Relaxed structures from a DFT study of CHCH2CCCHCHC adsorbed on Ir(211)

They can include metastable forms and reference structures, such as a clean host or a free molecule. Learned potentials proposed many of the starting structures, and made any amorphous part.

A slab (C7H5Ir72), relaxed in rev-vdW-DF2 with the first 36 atoms held:
84
Lattice="10.5678 0 0 -2.1136 10.3543 0 0 0 25" pbc="T T F"
Ir 9.511 0.863 6
Ir 7.397 2.589 6
Ir 5.284 4.314 6
Ir 3.17 6.04 6
Ir 1.057 7.766 6
Ir -1.057 9.492 6
Ir 3.523 0 6.788
Ir 1.409 1.726 6.788
Ir -0.705 3.451 6.788
Ir 7.75 5.177 6.788
Ir 5.636 6.903 6.788
Ir 3.523 8.629 6.788
Ir 5.988 0.863 7.575
Ir 3.875 2.589 7.575
Ir 1.761 4.314 7.575
Ir -0.352 6.04 7.575
Ir 8.102 7.766 7.575
Ir 5.988 9.492 7.575
Ir 0 0 8.363
Ir 8.454 1.726 8.363
Ir 6.341 3.451 8.363
Ir 4.227 5.177 8.363
Ir 2.114 6.903 8.363
Ir 0 8.629 8.363
Ir 2.466 0.863 9.151
Ir 0.352 2.589 9.151
Ir 8.806 4.314 9.151
Ir 6.693 6.04 9.151
Ir 4.579 7.766 9.151
Ir 2.466 9.492 9.151
Ir 7.045 0 9.938
Ir 4.932 1.726 9.938
Ir 2.818 3.451 9.938
Ir 0.705 5.177 9.938
Ir -1.409 6.903 9.938
Ir 7.045 8.629 9.938
Ir 9.487 0.85 10.725
Ir 7.383 2.58 10.714
Ir 5.268 4.298 10.713
Ir 3.153 6.027 10.721
Ir 1.051 7.744 10.718
Ir -1.072 9.477 10.697
Ir 1.38 1.71 11.457
Ir 9.846 3.433 11.455
Ir 7.722 5.167 11.459
Ir 5.611 6.879 11.456
Ir 3.516 8.603 11.469
Ir 1.395 10.325 11.472
Ir 6.002 0.863 12.283
Ir 3.878 2.604 12.256
Ir 1.764 4.351 12.268
Ir -0.353 6.052 12.261
Ir 8.097 7.784 12.256
Ir 5.985 9.492 12.27
Ir 10.558 0.005 13.114
Ir 8.439 1.727 13.148
Ir 6.332 3.46 13.146
Ir 4.235 5.192 13.126
Ir -0.049 8.653 13.066
Ir 2.111 6.885 13.329
Ir 2.432 0.875 13.777
Ir 0.325 2.569 13.781
Ir 8.77 4.284 13.764
Ir 6.685 6.027 13.767
Ir 2.371 9.497 13.825
Ir 4.607 7.75 13.854
Ir 4.816 1.721 14.505
Ir 2.741 3.387 14.502
Ir 6.968 0.093 14.641
Ir 0.597 5.08 14.567
Ir 9.145 6.834 14.552
Ir 7.177 8.56 14.614
C 2.148 7.821 15.179
C 3.467 8.322 15.427
C 6.213 9.384 15.932
C 0.068 6.537 15.952
C 1.133 7.57 16.272
C 3.826 9.34 16.406
H 0.66 8.527 16.572
C 5.149 9.763 16.756
H -0.387 6.122 16.87
H 3.006 9.781 16.987
H 1.696 7.212 17.158
H 7.406 0.072 17.613

A slab (C7H5Ir72), relaxed in rev-vdW-DF2 with the first 36 atoms held:
84
Lattice="10.5678 0 0 -2.1136 10.3543 0 0 0 25" pbc="T T F"
Ir 9.511 0.863 6
Ir 7.397 2.589 6
Ir 5.284 4.314 6
Ir 3.17 6.04 6
Ir 1.057 7.766 6
Ir -1.057 9.492 6
Ir 3.523 0 6.788
Ir 1.409 1.726 6.788
Ir -0.705 3.451 6.788
Ir 7.75 5.177 6.788
Ir 5.636 6.903 6.788
Ir 3.523 8.629 6.788
Ir 5.988 0.863 7.575
Ir 3.875 2.589 7.575
Ir 1.761 4.314 7.575
Ir -0.352 6.04 7.575
Ir 8.102 7.766 7.575
Ir 5.988 9.492 7.575
Ir 0 0 8.363
Ir 8.454 1.726 8.363
Ir 6.341 3.451 8.363
Ir 4.227 5.177 8.363
Ir 2.114 6.903 8.363
Ir 0 8.629 8.363
Ir 2.466 0.863 9.151
Ir 0.352 2.589 9.151
Ir 8.806 4.314 9.151
Ir 6.693 6.04 9.151
Ir 4.579 7.766 9.151
Ir 2.466 9.492 9.151
Ir 7.045 0 9.938
Ir 4.932 1.726 9.938
Ir 2.818 3.451 9.938
Ir 0.705 5.177 9.938
Ir -1.409 6.903 9.938
Ir 7.045 8.629 9.938
Ir 9.495 0.845 10.722
Ir 7.386 2.574 10.712
Ir 5.266 4.299 10.717
Ir 3.15 6.016 10.725
Ir 1.041 7.743 10.716
Ir -1.072 9.472 10.716
Ir 1.391 1.704 11.468
Ir 9.849 3.429 11.476
Ir 7.73 5.162 11.463
Ir 5.616 6.89 11.466
Ir 3.506 8.609 11.46
Ir 1.394 10.336 11.461
Ir 6.016 0.858 12.244
Ir 3.874 2.616 12.271
Ir 1.777 4.308 12.286
Ir -0.347 6.049 12.268
Ir 8.103 7.791 12.268
Ir 5.983 9.502 12.274
Ir 0.002 0.005 13.127
Ir 8.45 1.73 13.131
Ir 6.345 3.455 13.104
Ir 4.229 5.184 13.142
Ir 0.002 8.635 13.13
Ir 2.112 6.897 13.158
Ir 2.445 0.855 13.778
Ir 0.355 2.597 13.8
Ir 8.796 4.311 13.789
Ir 6.689 6.04 13.782
Ir 4.545 7.741 13.774
Ir 2.453 9.442 13.764
Ir 4.874 1.608 14.454
Ir 0.623 5.139 14.51
Ir 9.092 6.842 14.507
Ir 2.832 3.396 14.633
Ir 6.986 8.578 14.592
Ir 7.011 0.022 14.683
C 6.289 9.685 15.984
C 5.42 1.839 16.295
C 3.474 3.488 16.417
C 6.518 1.024 16.46
C 4.645 2.833 17.112
H 2.949 4.199 17.08
C 6.289 10.187 17.295
H 5.326 3.646 17.451
C 7.376 0.735 17.55
H 7.034 9.888 18.036
H 4.283 2.366 18.053
H 7.23 1.197 18.533

A slab (C7H5Ir72), relaxed in rev-vdW-DF2 with the first 36 atoms held:
84
Lattice="10.5678 0 0 -2.1136 10.3543 0 0 0 25" pbc="T T F"
Ir 9.511 0.863 6
Ir 7.397 2.589 6
Ir 5.284 4.314 6
Ir 3.17 6.04 6
Ir 1.057 7.766 6
Ir -1.057 9.492 6
Ir 3.523 0 6.788
Ir 1.409 1.726 6.788
Ir -0.705 3.451 6.788
Ir 7.75 5.177 6.788
Ir 5.636 6.903 6.788
Ir 3.523 8.629 6.788
Ir 5.988 0.863 7.575
Ir 3.875 2.589 7.575
Ir 1.761 4.314 7.575
Ir -0.352 6.04 7.575
Ir 8.102 7.766 7.575
Ir 5.988 9.492 7.575
Ir 0 0 8.363
Ir 8.454 1.726 8.363
Ir 6.341 3.451 8.363
Ir 4.227 5.177 8.363
Ir 2.114 6.903 8.363
Ir 0 8.629 8.363
Ir 2.466 0.863 9.151
Ir 0.352 2.589 9.151
Ir 8.806 4.314 9.151
Ir 6.693 6.04 9.151
Ir 4.579 7.766 9.151
Ir 2.466 9.492 9.151
Ir 7.045 0 9.938
Ir 4.932 1.726 9.938
Ir 2.818 3.451 9.938
Ir 0.705 5.177 9.938
Ir -1.409 6.903 9.938
Ir 7.045 8.629 9.938
Ir 9.513 0.861 10.695
Ir 7.394 2.571 10.711
Ir 5.287 4.289 10.683
Ir 3.161 6.026 10.706
Ir 1.04 7.749 10.707
Ir -1.07 9.481 10.71
Ir 1.396 1.705 11.462
Ir 9.851 3.43 11.469
Ir 7.733 5.149 11.457
Ir 5.615 6.89 11.466
Ir 3.49 8.593 11.512
Ir 1.38 10.325 11.501
Ir 5.995 0.863 12.244
Ir 1.75 4.307 12.243
Ir -0.346 6.045 12.242
Ir 8.094 7.772 12.248
Ir 6.003 9.516 12.236
Ir 3.859 2.602 12.258
Ir 8.464 1.721 13.127
Ir 6.342 3.458 13.135
Ir 4.251 5.14 13.082
Ir -2.11 10.347 13.111
Ir 0.002 8.62 13.172
Ir 2.122 6.94 13.327
Ir 0.362 2.519 13.779
Ir 8.757 4.291 13.783
Ir 6.713 6.015 13.795
Ir 2.463 0.882 13.922
Ir 4.613 7.775 13.928
Ir 2.452 9.607 13.932
Ir 4.968 1.802 14.503
Ir 9.082 6.857 14.505
Ir 7.006 8.572 14.496
Ir 4.924 10.304 14.504
Ir 2.767 3.488 14.571
Ir 0.544 5.007 14.564
C 3.578 6.197 14.623
C 1.175 6.948 15.157
C 0.137 7.957 15.185
C 1.169 10.179 15.514
C 3.033 5.47 15.77
C 1.708 6.012 16.115
C 0.278 9.105 16.153
H 3.745 0.459 16.295
H -0.708 9.541 16.392
H 3.715 5.172 16.576
H 1.298 5.913 17.125
H 0.735 8.755 17.099

A slab (C7H5Ir72), relaxed in rev-vdW-DF2 with the first 36 atoms held:
84
Lattice="10.5678 0 0 -2.1136 10.3543 0 0 0 25" pbc="T T F"
Ir 9.511 0.863 6
Ir 7.397 2.589 6
Ir 5.284 4.314 6
Ir 3.17 6.04 6
Ir 1.057 7.766 6
Ir -1.057 9.492 6
Ir 3.523 0 6.788
Ir 1.409 1.726 6.788
Ir -0.705 3.451 6.788
Ir 7.75 5.177 6.788
Ir 5.636 6.903 6.788
Ir 3.523 8.629 6.788
Ir 5.988 0.863 7.575
Ir 3.875 2.589 7.575
Ir 1.761 4.314 7.575
Ir -0.352 6.04 7.575
Ir 8.102 7.766 7.575
Ir 5.988 9.492 7.575
Ir 0 0 8.363
Ir 8.454 1.726 8.363
Ir 6.341 3.451 8.363
Ir 4.227 5.177 8.363
Ir 2.114 6.903 8.363
Ir 0 8.629 8.363
Ir 2.466 0.863 9.151
Ir 0.352 2.589 9.151
Ir 8.806 4.314 9.151
Ir 6.693 6.04 9.151
Ir 4.579 7.766 9.151
Ir 2.466 9.492 9.151
Ir 7.045 0 9.938
Ir 4.932 1.726 9.938
Ir 2.818 3.451 9.938
Ir 0.705 5.177 9.938
Ir -1.409 6.903 9.938
Ir 7.045 8.629 9.938
Ir 9.5 0.849 10.708
Ir 7.37 2.578 10.686
Ir 5.26 4.295 10.712
Ir 3.168 6.038 10.697
Ir 1.045 7.749 10.712
Ir -1.074 9.473 10.706
Ir 1.377 1.694 11.492
Ir 9.851 3.433 11.467
Ir 7.729 5.16 11.458
Ir 5.627 6.878 11.461
Ir 3.508 8.605 11.466
Ir 1.38 10.312 11.478
Ir -0.341 6.03 12.249
Ir 8.11 7.787 12.239
Ir 6.014 0.859 12.265
Ir 3.873 2.601 12.257
Ir 1.774 4.34 12.251
Ir 5.994 9.477 12.253
Ir 8.424 1.725 13.104
Ir 6.356 3.449 13.116
Ir 4.219 5.18 13.12
Ir 2.111 6.906 13.104
Ir 0.044 8.648 13.232
Ir 0.062 0.004 13.359
Ir 2.564 0.9 13.818
Ir 8.758 4.284 13.773
Ir 6.66 5.988 13.779
Ir 4.549 7.735 13.784
Ir 2.525 9.504 13.812
Ir 0.349 2.638 13.93
Ir 4.929 1.7 14.507
Ir 2.773 3.417 14.502
Ir 9.063 6.763 14.533
C 9.603 1.274 14.645
Ir 0.654 5.185 14.58
Ir 6.928 8.457 14.573
Ir 4.948 10.301 14.562
C -0.639 8.561 15.181
C -1.794 9.43 15.2
C 9.048 0.586 15.804
C -0.057 6.456 16.041
C 7.729 9.756 16.145
H 1.267 8.247 16.226
C 0.205 7.951 16.3
H 8.569 1.165 16.602
H -0.338 5.87 16.931
H 7.697 9.329 17.152
H -0.166 8.247 17.298
